Relaxed surfaces of BaCu2O4 (P4/mnc)

Miller indices refer to the conventional cell with roughly a = 6.4 Å, c = 5.5 Å. A slab's termination, or an adsorbate's site, needn't be the most stable one. Unless it was free, the lattice is the bulk crystal's, which may come from another functional.

A (111) slab (12 Ba, 24 Cu and 48 O atoms), relaxed in r2SCAN with the first 32 atoms held:
84
Lattice="8.3529 0 0 1.5817 15.2721 0 0 0 26.178" pbc="T T F"
O 8.416 1.205 11.359
O 1.408 3.272 11.359
O 5.03 8.841 11.359
O 6.375 10.908 11.359
Cu 8.242 2.789 12.224
Cu 2.373 6.607 12.224
Ba 6.549 6.607 12.224
O 0.854 7.595 12.152
Cu 4.856 10.425 12.224
Ba 3.163 14.243 12.224
Cu 7.34 14.243 12.224
O 5.821 15.231 12.152
O 3.891 5.619 12.296
O 8.859 13.255 12.296
O 6.723 2.306 13.089
O 8.068 4.374 13.089
O 3.337 9.942 13.089
O 4.682 12.01 13.089
O 2.546 1.06 13.882
O 7.514 8.696 13.882
Cu 4.065 0.072 13.954
Ba 2.373 3.89 13.954
Cu 6.549 3.89 13.954
O 2.199 6.72 14.026
Cu 9.033 7.708 13.954
Cu 3.163 11.526 13.954
Ba 7.34 11.526 13.954
O 7.166 14.356 14.026
O 5.03 3.407 14.819
O 6.375 5.475 14.819
O 1.645 11.043 14.819
O 2.99 13.111 14.819
O 4.061 13.667 8.009
O 6.117 15.259 8.248
O 7.873 5.81 8.55
Ba 6.369 12.658 8.647
Cu 2.831 0.048 8.701
O 4.289 5.274 8.693
Cu 6.117 5.386 8.831
O 9.524 13.155 8.754
Ba 1.754 4.418 8.939
Cu 7.966 7.545 9.03
Cu 2.941 12.666 9.084
O 2.921 1.859 9.316
O 4.177 11.41 9.301
O 8.133 9.293 9.503
O 1.324 0.018 9.673
O 6.3 7.645 9.712
Ba 5.454 1.488 10.179
Cu 1.495 1.632 10.42
O 2.558 6.443 10.413
Cu 6.504 9.296 10.43
O 7.563 14.159 10.438
O 5.748 4.636 10.523
Cu 4.135 5.495 10.487
Ba 2.375 9.514 10.46
Cu 9.084 13.136 10.493
O 2.174 12.102 10.681
Ba 6.721 1.007 15.519
O 5.787 9.759 15.525
Ba 3.206 8.79 15.612
Cu 2.328 1.208 15.694
O 0.877 2.349 15.657
Cu 4.804 4.931 15.726
Cu 7.313 8.799 15.677
Cu 1.459 12.606 15.695
O 3.85 0.182 15.751
O 8.852 7.821 15.773
O 3.407 4.061 16.455
O 8.253 12.092 16.459
O 9.653 14.15 16.647
O 4.316 6.403 16.747
Cu 2.726 5.571 17.236
Ba 7.349 6.184 17.214
Cu 1.48 3.019 17.341
Cu 5.697 10.061 17.309
Ba 4.095 13.723 17.264
O 4.347 11.112 17.373
Cu 8.1 13.597 17.435
O 2.097 1.313 17.479
O 6.982 8.777 17.463
O 1.146 4.798 17.666
O 6.583 13.794 18.424
O 7.41 14.932 18.428
